Relaxed structures: Pt3Rh on amorphous ZrO2

The learned potential PET-MAD made the oxide and the electrode by melting and quenching. DFT then relaxed the atoms toward forces of 0.1 eV/Å.

A periodic stack of oxide and electrode (O84Pt62Rh20Zr42), relaxed in r2SCAN:
208
Lattice="10.5 0 0 0 10.5 0 0 0 26.4097" pbc="T T T"
Zr 2.46 2.968 0.258
Zr 10.116 0.006 0.434
Zr 7.597 3.478 0.611
Zr 10.067 5.815 0.655
O 3.655 1.508 1.083
O 1.005 1.669 1.13
O 1.308 6.874 1.069
O 6.056 10.188 1.072
O 3.557 4.362 1.215
O 1.022 4.281 1.326
O 3.99 6.854 1.281
O 3.337 9.358 1.367
O 8.892 1.716 1.594
O 6.328 2.263 1.728
O 6.267 4.864 1.699
O 6.538 7.652 1.683
O 8.652 9.58 1.777
O 8.866 4.506 2.071
O 0.675 9.847 2.203
Zr 2.398 0.486 2.345
O 9.433 7.022 2.261
Zr 2.474 5.701 2.363
Zr 7.275 0.472 2.496
Zr 10.329 2.908 2.518
Zr 4.753 8.384 2.546
Zr 7.583 6.27 2.849
Zr 5.643 3.529 3.288
Zr 9.804 8.78 3.462
O 1.505 2.077 3.6
O 4.083 2.18 3.649
O 4.047 4.882 3.615
O 3.19 7.369 3.647
O 5.815 9.8 3.739
O 1.378 4.742 3.826
O 5.802 7.243 3.991
O 3.294 10.06 4.039
O 6.557 1.791 4.202
O 9.539 2.092 4.321
O 6.786 4.934 4.336
O 8.333 10.121 4.343
O 8.274 7.595 4.387
O 0.689 7.381 4.493
O 0.718 9.928 4.844
Zr 2.834 3.53 4.887
Zr 4.726 0.774 4.979
O 9.309 5.132 5.032
Zr 2.257 8.529 5.146
Zr 4.711 6.064 5.293
Zr 6.812 8.565 5.318
Zr 0.706 1.363 5.454
O 4.847 3.804 5.597
Zr 0.577 5.63 5.648
Zr 8.05 1.336 5.66
O 2.863 1.63 5.851
O 2.784 5.482 5.883
O 0.986 3.522 6.037
O 4.198 8.048 5.958
O 6.393 0.001 6.15
Zr 7.819 5.068 6.28
O 7.536 3.114 6.429
O 6.483 6.686 6.462
O 9.681 1.05 6.749
Pt 5.606 3.144 7.461
Pt 0.873 7.761 7.684
Rh 8.85 8.316 7.685
Rh 3.494 4.808 7.799
Rh 3.42 7.431 7.799
Pt 5.195 0.342 7.873
Rh 3.14 2.141 7.878
Pt 1.044 3.919 8.148
Pt 2.551 9.939 8.087
Pt 0.539 1.325 8.316
Pt 9.567 5.838 8.303
Rh 6.976 7.076 8.662
Pt 6.925 1.806 9.32
Pt 9.341 3.043 9.301
Pt 7.105 4.55 9.256
Pt 10.291 9.647 9.283
Pt 7.228 9.652 9.33
Pt 1.966 6.105 9.549
Pt 4.638 8.786 9.621
Pt 4.748 6.084 9.676
Pt 4.272 3.509 9.89
Pt 3.951 0.863 10.059
Pt 2.012 8.664 10.428
Pt 8.873 7.844 10.569
Rh 1.265 0.96 10.69
Pt 0.909 3.915 10.811
Pt 8.897 0.609 10.902
Pt 9.032 5.283 11.06
Rh 6.314 7.513 11.261
Rh 7.884 3.025 11.427
Rh 0.664 6.672 11.693
Pt 5.933 4.883 11.799
Rh 3.171 5.254 11.822
Pt 5.728 10.061 11.752
Pt 5.495 2.196 11.926
Rh 3.889 7.787 11.992
Pt 2.857 2.569 12.086
Pt 0.191 9.407 12.254
Pt 3.057 10.351 12.404
Pt 10.264 2.199 12.494
Pt 7.935 9.07 12.803
Pt 7.748 6.433 13.095
Pt 7.635 1.221 13.266
Rh 10.11 4.724 13.46
Rh 7.508 3.899 13.774
Pt 2.259 6.878 13.818
Rh 4.81 6.331 13.876
Pt 4.7 3.731 14.017
Rh 2.042 4.246 13.958
Pt 10.061 7.425 13.987
Pt 4.601 1.121 14.279
Pt 1.611 1.74 14.288
Pt 4.532 8.965 14.327
Pt 1.777 9.464 14.452
Pt 9.622 10.099 14.645
Pt 9.414 2.423 14.982
Pt 6.925 9.997 15.105
Pt 6.676 7.412 15.283
Rh 8.724 5.632 15.449
Pt 6.763 2.186 15.764
Rh 6.211 4.856 15.892
Pt 3.385 5.292 15.903
Pt 0.49 4.46 16.083
Pt 1.089 7.099 16.169
Rh 2.724 0.724 16.296
Pt 4.318 2.867 16.61
Pt 9.152 8.074 16.603
Pt 3.324 8.777 16.829
Rh 5.152 0.214 16.914
Pt 0.723 9.743 16.938
Pt 0.551 1.962 17.048
Pt 8.786 0.357 17.122
Pt 8.709 3.581 17.384
Pt 5.076 6.873 17.435
Pt 6.893 8.915 17.665
Pt 7.648 6.213 17.786
Pt 2.239 3.958 18.022
Rh 2.621 6.549 18.074
Pt 10.308 5.781 18.22
Pt 6.853 1.792 18.297
Pt 5.718 4.428 18.4
Pt 3.415 1.536 18.565
O 2.459 0.285 19.982
O 2.801 7.244 19.959
O 10.302 6.741 20.064
O 7.182 0.964 20.269
Zr 7.107 9.201 20.293
O 5.132 9.845 20.303
O 5.026 4.919 20.37
O 1.958 4.206 20.458
O 10.351 2.554 20.591
Zr 1.786 2.016 20.772
O 8.528 4.347 20.764
O 6.902 7.32 20.755
Zr 3.309 9.042 20.85
Zr 0.015 4.897 21.021
Zr 8.413 2.306 21.144
Zr 6.839 5.415 21.119
Zr 3.355 5.69 21.229
O 8.918 9.31 21.334
O 3.729 2.248 21.551
Zr 5.374 1.009 21.668
Zr 10.413 7.985 21.713
O 6.556 2.918 21.895
O 1.595 9.149 21.975
O 4.224 7.423 22.122
O 1.412 6.311 22.177
O 9.246 6.428 22.501
O 6.605 9.926 22.455
O 4 10.112 22.577
O 1.578 1.442 22.783
O 8.834 1.413 22.937
O 0.356 4.021 22.85
O 3.298 4.555 22.995
O 6.456 5.46 23.081
Zr 8.458 9.906 23.528
Zr 3.227 2.521 23.58
Zr 5.098 8.571 23.619
O 10.241 9.011 23.597
O 5.176 1.753 23.684
O 8.381 3.924 23.742
Zr 6.418 3.454 23.93
Zr 1.607 5.402 23.989
Zr 1.608 10.115 23.987
O 7.363 8.048 24.063
Zr 8.265 6.105 24.237
Zr 10.029 2.805 24.29
O 3.066 8.691 24.483
O 1.606 3.437 24.878
O 0.041 0.967 25.015
O 10.43 5.945 25.008
O 3.021 1.078 25.067
O 5.665 9.922 25.07
O 4.357 3.439 25.378
O 2.955 6.055 25.39
O 6.913 2.155 25.541
O 5.333 7.365 25.498
O 6.709 4.805 25.574
O 8.47 9.917 25.609
Zr 5.126 1.107 25.962
O 1.08 9.325 25.974
O 9.432 3.699 26.089
O 8.367 6.824 26.218
Zr 4.825 5.471 26.301
Zr 2.656 8.004 26.35
Zr 7.022 8.554 26.267

A periodic stack of oxide and electrode (O84Pt62Rh20Zr42), relaxed in r2SCAN:
208
Lattice="10.5 0 0 0 10.5 0 0 0 26.9468" pbc="T T T"
Zr 6.338 9.246 0.012
Zr 3.615 0.876 0.36
Zr 7.688 2.628 0.371
O 10.109 6.098 0.406
O 6.799 0.732 0.767
Zr 3.465 4.344 0.88
O 7.199 4.603 0.991
O 5.508 7.49 0.971
O 4.56 9.809 1.172
O 1.603 3.641 1.33
Zr 9.373 7.707 1.25
O 9.541 3.383 1.389
O 1.904 0.9 1.498
O 4.356 2.518 1.66
O 7.686 9.03 1.687
O 1.926 8.345 1.848
O 10.045 0.612 1.996
O 3.835 5.76 2.211
Zr 3.911 8.13 2.272
Zr 8.029 0.28 2.546
O 7.458 2.405 2.521
O 8.373 6.429 2.671
Zr 0.657 2.66 2.834
Zr 8.028 4.413 2.976
Zr 1.131 9.737 3.068
O 9.892 8.485 3.201
Zr 5.443 2.182 3.516
O 3.164 9.652 3.595
O 6.347 0.365 3.722
O 5.978 4.241 3.726
O 9.798 3.796 3.94
O 2.069 3.636 3.989
O 4.938 7.572 3.972
O 1.083 1.095 4.136
Zr 4.301 5.641 4.259
O 8.913 0.412 4.521
O 2.516 6.538 4.545
Zr 8.673 7.347 4.485
O 3.904 1.652 4.715
O 8.072 5.294 5.01
O 1.126 9.307 5.346
O 6.55 2.306 5.432
O 7.425 8.573 5.498
Zr 3.335 10.266 5.484
O 10.198 6.698 5.567
Zr 7.23 0.389 5.72
Zr 2.564 2.997 5.761
O 4.257 4.125 5.775
O 5.709 6.104 5.848
Zr 9.966 4.507 5.946
Zr 0.114 0.669 5.978
O 0.397 2.698 6.148
Zr 1.658 7.224 6.092
O 5.321 10.094 6.067
Zr 6.484 4.21 6.191
Zr 5.536 8.034 6.308
O 3.478 8.317 6.375
O 2.218 1.006 6.634
O 1.532 5.079 6.585
O 8.417 3.665 6.931
O 8.828 0.528 7.02
Pt 2.023 5.783 8.601
Pt 4.709 5.82 8.706
Pt 9.904 5.849 8.816
Pt 7.312 5.873 8.77
Pt 5.987 3.354 8.887
Pt 3.424 0.573 9.003
Pt 6.074 0.612 9.008
Pt 8.629 3.379 8.963
Pt 3.418 8.308 9.024
Pt 6.076 8.354 8.997
Pt 0.793 0.484 9.061
Rh 8.694 0.524 9.051
Pt 3.35 3.419 9.136
Pt 0.794 8.303 9.054
Pt 0.778 3.422 9.226
Pt 8.69 8.33 9.153
Pt 2.181 6.876 11.012
Pt 2.134 1.902 11.077
Pt 4.76 1.92 11.05
Pt 7.414 1.923 11.079
Pt 10.001 1.922 11.079
Pt 4.714 4.553 11.125
Pt 4.786 7.132 11.149
Pt 4.768 9.777 11.091
Rh 7.424 9.808 11.105
Rh 10.025 9.76 11.142
Pt 7.417 4.55 11.177
Rh 10.057 4.56 11.229
Pt 10.079 7.147 11.245
Pt 7.431 7.168 11.234
Pt 2.125 9.612 11.166
Pt 0.887 0.49 13.103
Pt 3.482 3.22 13.134
Pt 0.888 3.274 13.123
Rh 3.515 0.569 13.178
Pt 6.149 0.592 13.181
Rh 8.773 0.594 13.206
Pt 6.121 3.211 13.217
Rh 8.762 3.206 13.203
Pt 3.487 5.84 13.223
Pt 0.907 5.977 13.201
Pt 3.436 8.446 13.219
Pt 8.858 8.479 13.25
Pt 6.143 5.866 13.259
Rh 8.802 5.855 13.263
Pt 6.146 8.495 13.251
Rh 10.091 1.887 15.135
Pt 2.255 1.903 15.168
Rh 7.537 1.898 15.231
Pt 10.104 4.532 15.204
Pt 2.29 9.756 15.248
Pt 10.167 9.762 15.179
Pt 4.922 1.889 15.309
Pt 7.508 4.535 15.28
Rh 2.231 4.552 15.264
Rh 10.168 7.159 15.292
Pt 7.569 9.811 15.339
Pt 4.865 4.531 15.35
Pt 2.259 7.155 15.375
Pt 4.936 7.156 15.418
Pt 7.622 7.176 15.445
Pt 4.937 9.783 15.369
Rh 0.866 0.629 17.074
Pt 0.752 3.199 17.182
Rh 3.709 0.512 17.349
Pt 3.623 3.184 17.322
Rh 6.442 0.618 17.422
Pt 6.453 3.257 17.423
Pt 0.699 5.898 17.371
Rh 6.408 5.872 17.396
Rh 3.657 8.499 17.359
Pt 0.748 8.55 17.379
Pt 8.852 1.931 17.538
Rh 8.797 4.553 17.535
Pt 3.692 5.872 17.485
Pt 6.38 8.497 17.479
Pt 8.758 9.788 17.768
Rh 8.776 7.135 17.93
Pt 2.328 1.742 19.143
Rh 4.966 1.988 19.141
Pt 2.207 4.486 19.105
Pt 0.13 10.337 19.388
O 9.27 7.058 20.139
O 0.527 4.064 20.222
O 1.804 7.658 20.22
O 7.976 2.934 20.518
Zr 0.498 6.128 20.61
O 7.547 9.305 20.566
Zr 7.516 0.713 20.678
O 4.935 3.662 20.684
O 1.907 0.393 20.869
O 5.502 0.921 20.856
O 9.716 0.959 21.005
Zr 9.78 3.146 21.467
Zr 6.686 4.172 21.522
O 4.457 6.543 21.729
Zr 2.985 7.921 21.728
Zr 3.647 1.138 21.842
Zr 8.212 7.873 21.752
Zr 3.498 4.646 21.909
O 7.162 6.039 22.026
O 2.522 2.864 22.14
O 9.758 5.099 22.104
O 1.882 6.088 22.286
Zr 0.409 0.087 22.534
O 9.513 9.104 22.683
O 4.121 9.72 22.671
O 7.541 0.815 22.838
O 1.64 8.985 22.804
O 6.491 8.461 22.91
O 8.034 3.42 23.049
O 5.303 4.492 23.054
O 10.443 2.246 23.224
O 4.892 1.724 23.428
O 2.223 0.792 23.636
Zr 5.67 6.757 23.612
Zr 5.932 10.307 23.775
O 8.834 7.071 23.906
O 3.092 4.409 24.047
Zr 8.845 5.073 24.037
O 3.544 7.419 24.02
Zr 1.891 2.723 24.298
Zr 8.643 1.728 24.491
Zr 2.756 9.378 24.539
O 10.144 0.122 24.583
O 0.393 4.834 24.63
Zr 1.927 6.193 24.668
Zr 5.135 3.368 24.795
O 6.865 5.37 24.802
O 1.105 7.975 25.035
Zr 9.319 8.716 24.973
O 7.509 9.876 25.149
O 6.728 2.314 25.42
O 5.735 7.643 25.401
O 4.722 10.176 25.46
O 8.907 3.701 25.659
O 3.558 2.449 25.828
O 0.857 2.388 25.956
O 2.168 10.356 26.19
O 4.905 4.713 26.404
O 8.992 1.327 26.472
O 2.192 5.319 26.477
O 8.008 7.581 26.588
Zr 6.46 6.131 26.736
Zr 0.209 4.307 26.827
Zr 0.346 0.562 26.94
O 10.064 9.169 26.897

A periodic stack of oxide and electrode (O84Pt62Rh20Zr42), relaxed in r2SCAN:
208
Lattice="10.5 0 0 0 10.5 0 0 0 26.8373" pbc="T T T"
O 8.916 4.801 0.04
Zr 6.9 6.232 0.037
Zr 8.504 9.509 0.009
Zr 4.105 8.542 0.055
Zr 2.1 5.723 0.155
O 0.93 0.861 0.311
Zr 8.049 2.827 0.436
Zr 2.306 2.444 0.612
O 5.178 6.853 0.836
O 8.732 0.896 0.908
O 6.234 1.877 1.029
O 6.647 4.441 1.138
O 2.686 7.399 1.256
O 7.033 9.236 1.413
O 0.541 6.128 1.476
O 8.182 6.858 1.535
O 2.667 4.322 1.667
O 9.767 9.165 1.764
O 3.791 1.533 1.862
Zr 5.013 3.615 1.937
Zr 10.307 0.714 2.136
O 4.409 9.074 2.114
Zr 5.692 0.187 2.173
O 9.106 3.215 2.237
Zr 9.351 5.321 2.234
O 1.269 2.115 2.471
Zr 0.957 7.924 2.553
Zr 4.465 7.251 3.029
Zr 8.055 8.357 3.023
O 1.414 9.943 2.965
O 4.454 5.174 3.256
O 9.822 7.211 3.475
Zr 2.685 1.02 3.553
O 6.474 7.183 3.638
O 7.206 10.233 3.645
O 5.761 2.875 3.659
Zr 2.214 4.715 3.724
O 0.249 4.557 3.763
O 2.354 6.878 3.773
O 9.429 1.11 3.932
O 4.57 0.298 3.996
O 8.217 4.865 4.132
O 3.07 2.95 4.223
Zr 9.378 3.1 4.463
O 4.28 8.163 4.919
Zr 4.8 3.629 5.234
Zr 7.353 6.19 5.3
O 8.265 8.34 5.255
Zr 8.095 0.224 5.404
O 2.414 0.423 5.548
O 3.095 5.121 5.606
O 0.405 2.649 5.714
Zr 4.443 10.266 5.909
O 8.094 2.204 5.952
O 5.892 5.166 5.999
Zr 2.888 7.109 6.008
O 1.024 7.695 5.986
O 9.915 10.157 6.236
O 4.741 1.898 6.284
O 6.396 10.14 6.354
Zr 0.86 1.036 6.652
Zr 9.738 8.015 6.661
O 8.774 6.192 6.793
O 3.508 8.87 7.141
Pt 7.667 2.416 8.077
Pt 4.853 2.312 8.281
Pt 6.36 0.009 8.388
Pt 8.559 4.999 8.592
Pt 2.765 4.058 8.709
Pt 4.853 8.229 8.71
Rh 2.329 9.358 8.704
Pt 2.303 1.547 8.947
Pt 10.284 2.607 8.94
Pt 4.911 5.513 8.865
Pt 2.587 6.719 8.869
Pt 8.394 8.973 8.881
Pt 0.016 0.014 9.241
Pt 0.257 7.85 9.411
Pt 6.985 6.9 9.533
Pt 0.507 5.18 9.588
Pt 6.576 3.905 10.044
Pt 4.146 0.081 10.26
Pt 6.923 1.356 10.501
Pt 4.215 2.738 10.787
Pt 6.385 9.212 10.812
Rh 9.074 3.869 10.98
Pt 9.145 6.518 11.036
Pt 1.157 3 11.191
Pt 3.046 5.083 11.164
Pt 3.918 8.062 11.242
Pt 1.608 9.613 11.177
Pt 9.455 1.299 11.335
Rh 9.337 9.142 11.343
Rh 5.545 6.055 11.565
Pt 1.39 7.082 11.822
Pt 2.685 1.124 12.382
Rh 5.249 1.027 12.535
Rh 7.451 7.754 12.615
Pt 7.585 2.551 12.89
Pt 0.121 4.997 12.87
Pt 7.718 5.141 12.857
Rh 7.703 10.409 12.871
Pt 5.116 3.871 13.008
Pt 2.468 3.705 13.432
Pt 0.152 10.285 13.379
Pt 3.314 6.352 13.536
Pt 9.911 7.621 13.547
Pt 2.863 9.021 13.459
Rh 10.04 2.6 13.765
Pt 5.516 9.17 13.794
Pt 5.937 6.456 14.283
Pt 1.706 1.466 14.728
Pt 6.347 1.113 14.92
Rh 9.203 4.714 15.037
Pt 7.863 8.708 14.991
Rh 6.703 3.906 15.074
Pt 1.119 6.006 15.107
Pt 8.953 0.652 15.191
Rh 3.869 0.039 15.348
Pt 4.207 2.647 15.343
Pt 1.119 8.626 15.378
Rh 4.084 7.935 15.671
Pt 4.148 5.28 15.845
Pt 1.926 3.738 16.132
Pt 9.373 7.111 16.379
Rh 10.034 2.751 16.492
Pt 0.584 0.314 16.691
Rh 6.645 7.088 16.705
Pt 7.613 2.249 17.107
Rh 7.414 10.091 17.118
Pt 7.962 4.853 17.343
Pt 2.293 6.886 17.396
Rh 2.724 9.475 17.445
Pt 5.218 1.096 17.463
Pt 2.745 1.768 17.705
Pt 5.448 3.855 17.685
Pt 0.147 5.126 17.651
Pt 5.266 8.94 17.943
Pt 0.261 8.548 18.117
Rh 4.769 6.346 18.17
Rh 2.835 4.48 18.369
Rh 9.258 0.677 18.459
Pt 8.23 8.049 18.535
Pt 0.441 2.811 18.929
Rh 1.208 0.242 19.227
Pt 3.799 10.35 19.607
Zr 6.327 1.677 19.866
O 5.592 6.628 20.017
O 7.951 0.529 20.063
O 7.287 3.456 20.093
O 3.277 4.884 20.351
O 7.925 8.346 20.606
Zr 5.323 4.71 20.747
O 1.452 7.263 20.752
O 4.905 2.691 20.933
Zr 5.76 8.463 20.873
O 0.464 3.315 20.964
O 5.391 0.09 21.086
Zr 1.421 5.312 21.07
O 9.672 5.496 21.234
O 0.615 10.359 21.163
Zr 8.755 3.626 21.478
Zr 9.065 10.064 21.475
Zr 2.159 8.916 21.589
O 4.05 8.088 21.925
O 7.154 5.097 21.997
O 9.349 1.678 22.052
Zr 8.425 6.803 22.186
Zr 1.031 1.694 22.363
O 2.781 2.752 22.501
O 9.793 8.33 22.538
O 2.693 0.256 22.649
Zr 4.42 1.454 22.575
O 6.82 2.267 22.697
O 4.768 5.22 22.737
O 6.596 7.873 22.724
O 2.132 5.463 22.942
O 7.856 10.216 23.027
O 1.969 8.069 23.48
O 8.607 3.738 23.594
Zr 3.776 6.837 23.614
O 0.73 3.327 23.778
Zr 6.369 4.087 23.771
O 0.145 0.635 23.908
Zr 8.363 1.576 24.034
O 9.253 6.235 23.959
O 5.212 0.344 24.137
O 4.615 2.95 24.146
Zr 2.665 3.842 24.258
Zr 6.476 9.222 24.34
Zr 0.161 7.682 24.362
O 4.793 8.053 24.916
Zr 9.953 4.409 25.084
O 6.593 5.483 25.086
O 3.318 5.661 25.284
Zr 1.419 0.089 25.404
O 7.595 0.163 25.447
O 6.867 2.687 25.385
O 2.843 1.561 25.508
O 0.66 6.176 25.595
O 9.379 2.506 25.705
O 10.187 9.108 25.655
O 7.439 8.067 25.794
Zr 5.133 1.655 25.888
O 2.404 8.993 25.974
O 1.45 3.857 26.172
O 4.202 3.24 26.816
O 5.019 10.325 26.815

A periodic stack of oxide and electrode (O84Pt62Rh20Zr42), relaxed in r2SCAN:
208
Lattice="10.5 0 0 0 10.5 0 0 0 26.5291" pbc="T T T"
O 4.556 2.614 0.032
Zr 6.957 5.791 0.249
Zr 8.835 9.161 0.238
O 2.564 0.551 0.403
Zr 3.623 7.512 0.358
Zr 9.836 4.182 0.501
O 4.926 9.088 0.484
O 8.51 2.408 0.687
O 1.108 2.825 0.78
O 0.762 5.37 1.015
O 1.977 8.459 0.984
O 10.462 0.085 1.081
Zr 6.462 2.359 1.1
O 5.169 6.388 1.125
O 7.367 7.842 1.076
O 9.878 7.91 1.426
O 6.308 4.301 1.682
O 8.489 5.379 1.744
O 7.919 10.251 1.729
O 5.359 0.805 1.786
O 3.262 4.054 1.853
Zr 1.091 6.917 2.242
Zr 6.06 9.366 2.23
Zr 1.987 10.185 2.262
Zr 9.288 1.227 2.548
O 3.238 6.952 2.53
O 9.828 3.299 2.682
Zr 4.529 5.282 2.724
Zr 1.543 3.175 2.885
Zr 8.437 7.289 2.891
O 3.094 1.716 3.045
O 7.382 2.097 3.101
O 3.915 9.541 3.137
O 0.756 1.038 3.269
Zr 7.813 4.133 3.366
O 6.343 7.784 3.509
O 1.66 5.095 3.57
O 1.452 8.711 3.615
O 10.249 6.74 3.689
O 5.754 4.213 3.966
O 6.289 10.37 4.215
Zr 4.25 0.795 4.344
O 8.686 8.735 4.256
O 8.02 5.814 4.368
Zr 3.364 7.875 4.522
O 9.243 1.127 4.646
O 3.949 5.803 4.749
O 1.187 3.056 4.974
Zr 7.352 1.385 5.313
O 2.653 0.377 5.375
Zr 10.379 7.892 5.388
Zr 0.778 1.111 5.48
O 5.351 2.115 5.533
O 7.878 3.472 5.481
Zr 6.819 8.556 5.476
Zr 1.709 5.052 5.569
O 1.855 7.176 5.695
O 4.801 8.581 5.68
Zr 5.063 4.241 5.842
O 10.325 5.518 6.125
O 0.221 9.745 6.086
O 6.318 5.833 6.31
Zr 8.355 5.251 6.44
O 8.537 7.407 6.358
O 3.179 4 6.529
O 7.409 10.234 6.5
Pt 9.599 7.851 8.126
Pt 0.585 10.159 8.085
Pt 6.026 5.074 8.239
Pt 1.722 2.057 8.285
Pt 9.448 1.803 8.502
Pt 8.06 10.008 8.514
Pt 3.147 4.613 8.579
Pt 6.966 7.546 8.664
Pt 4.287 7.114 8.788
Pt 0.357 4.226 8.965
Pt 5.362 9.602 8.986
Pt 6.695 1.581 9.18
Pt 1.565 6.71 9.235
Pt 8.169 3.931 9.36
Pt 2.8 9.163 9.528
Rh 3.998 1.114 9.821
Rh 9.388 6.2 10.05
Pt 5.231 3.519 10.145
Pt 0.11 8.628 10.311
Pt 1.225 0.629 10.439
Pt 2.51 3.104 10.72
Pt 6.677 5.834 10.721
Pt 8.923 0.191 10.954
Rh 3.721 5.523 10.993
Rh 7.859 8.276 10.95
Pt 10.138 2.68 11.134
Pt 5.004 7.891 11.283
Pt 6.182 10.377 11.436
Pt 1.006 5.194 11.496
Pt 7.376 2.383 11.699
Rh 2.316 7.619 11.829
Rh 3.449 10.058 11.983
Pt 8.74 4.757 12.143
Pt 4.644 2.019 12.294
Pt 9.986 7.23 12.486
Pt 0.714 9.712 12.665
Rh 5.816 4.436 12.758
Pt 1.899 1.641 12.888
Pt 7.152 6.874 13.139
Pt 3.077 4.125 13.19
Pt 8.436 9.347 13.339
Pt 9.59 1.282 13.419
Rh 4.285 6.513 13.45
Rh 0.319 3.734 13.646
Pt 5.512 8.931 13.713
Pt 6.772 0.844 13.938
Rh 1.58 6.163 13.94
Pt 7.937 3.317 14.202
Pt 2.748 8.62 14.227
Pt 3.973 0.531 14.5
Pt 9.298 5.792 14.609
Pt 5.136 2.923 14.866
Pt 10.482 8.31 14.906
Pt 1.131 0.214 15.128
Pt 6.35 5.392 15.198
Pt 2.365 2.639 15.388
Pt 7.745 7.97 15.515
Pt 3.602 5.076 15.705
Pt 10.123 2.321 15.841
Pt 4.779 7.533 15.921
Rh 0.871 4.794 16.071
Pt 6.04 9.943 16.159
Pt 7.333 1.888 16.34
Rh 1.965 7.137 16.404
Rh 3.174 9.596 16.648
Pt 8.576 4.344 16.703
Pt 9.797 6.734 17.134
Pt 4.504 1.42 17.168
Rh 5.703 3.89 17.357
Pt 0.536 9.149 17.494
Pt 7.062 6.289 17.628
Pt 1.741 1.096 17.682
Rh 2.996 3.451 17.855
Pt 8.396 8.79 17.961
Pt 9.582 0.752 18.127
Rh 4.302 6.014 18.056
Rh 0.244 3.255 18.166
Rh 5.643 8.396 18.281
Rh 1.415 5.692 18.381
Pt 6.827 0.338 18.497
Rh 2.797 8.197 18.624
Pt 7.877 2.804 18.696
O 3.3 2.763 19.891
O 0.745 4.356 19.951
O 7.919 5.652 19.959
O 3.783 9.479 20.089
O 4.411 5.734 20.164
O 1.983 6.774 20.247
Zr 2.932 0.817 20.438
O 5.817 7.801 20.374
Zr 2.775 4.543 20.481
O 1.055 10.304 20.478
O 7.592 0.431 20.643
O 8.503 2.899 20.733
Zr 9.493 4.792 20.814
Zr 9.758 0.89 20.932
Zr 0.565 8.26 20.88
Zr 5.949 9.758 20.993
Zr 6.382 5.939 21.093
Zr 3.752 7.605 21.079
O 5.129 1.106 21.208
Zr 6.766 2.214 21.679
O 5.863 4.079 21.719
O 9.999 6.686 21.666
O 9.673 9.492 21.835
O 0.462 2.175 21.864
O 2.037 8.155 22.348
O 2.763 0.786 22.364
O 2.313 4.526 22.423
O 4.543 8.99 22.435
O 6.997 9 22.649
O 4.605 6.411 22.713
O 9.56 4.315 22.796
O 7.405 5.954 22.898
O 8.404 1.182 22.976
Zr 0.828 3.399 23.385
O 6.514 2.676 23.627
Zr 8.673 9.653 23.624
Zr 2.787 9.75 23.55
Zr 5.917 4.648 23.877
Zr 9.475 6.192 23.851
Zr 2.876 6.008 24.023
O 0.884 5.502 24.247
Zr 5.67 8.366 24.168
O 4.032 4.383 24.474
O 9.66 8.098 24.452
O 4.547 10.206 24.57
O 1.202 10.312 24.573
O 3.495 7.888 24.768
Zr 8.003 2.105 24.93
O 2.002 2.565 24.876
O 9.985 2.905 25.125
O 5.971 6.5 25.098
O 7.305 9.035 25.169
O 9.19 0.318 25.363
O 6.919 3.982 25.658
O 8.899 5.607 25.708
Zr 0.682 1.136 25.923
O 6.561 1.153 25.952
O 2.878 5.774 26.094
Zr 2.938 3.71 26.341
Zr 4.505 0.555 26.358
